Relaxed structures: P-6m2 WC(10-10) on R-3m GaGeTe(0001)

5 cells of WC(10-10) on 3 of GaGeTe(0001), with [1-213] along [1-210]; the film is strained by +4.2% and −0.4% in the plane and −1.2% along its normal. The learned potential PET-MAD placed the film on the substrate, for up to three pairs of terminations. DFT then relaxed up to 6 Å on each side of the interface, with the rest of the substrate held and the rest of the film rigid, and the same atoms of each slab alone.

The strained slab of P-6m2 WC(10-10) alone (25 C and 25 W atoms), relaxed in r2SCAN+rVV10:
50
Lattice="4.0539 0 0 -2.0269 10.5322 0 0 0 24" pbc="T T F"
C -0.012 0.937 6.758
C 2.015 3.043 6.758
C -0.012 5.15 6.758
C 2.015 7.256 6.759
C -0.012 9.363 6.758
W 2.015 0.937 7.34
W -0.012 3.043 7.34
W 2.015 5.15 7.34
W -0.012 7.256 7.34
W 2.015 9.363 7.34
C 3.029 1.99 9.038
C 1.002 4.096 9.038
C -1.025 6.203 9.038
C 1.002 8.309 9.038
C -1.025 10.416 9.038
W 1.002 1.99 9.856
W 3.029 4.096 9.856
W 1.002 6.203 9.856
W -1.025 8.309 9.856
W 1.002 10.416 9.856
C -0.011 0.935 11.522
C 2.016 3.042 11.522
C -0.011 5.148 11.522
C 2.016 7.255 11.522
C -0.011 9.361 11.522
W 2.014 0.938 12.349
W -0.013 3.045 12.349
W 2.014 5.151 12.349
W -0.013 7.258 12.349
W 2.014 9.364 12.349
C 3.026 1.989 14.003
C 0.999 4.096 14.003
C -1.028 6.202 14.003
C 0.999 8.309 14.003
C -1.028 10.415 14.003
W 1 1.994 14.85
W 3.027 4.1 14.85
W 1 6.206 14.85
W -1.027 8.313 14.85
W 1 10.419 14.85
C -0.015 0.94 16.55
C 2.012 3.046 16.55
C -0.015 5.153 16.55
C 2.012 7.259 16.55
C -0.015 9.366 16.55
W 2.014 0.941 17.241
W -0.013 3.048 17.241
W 2.014 5.154 17.241
W -0.013 7.261 17.241
W 2.014 9.367 17.241
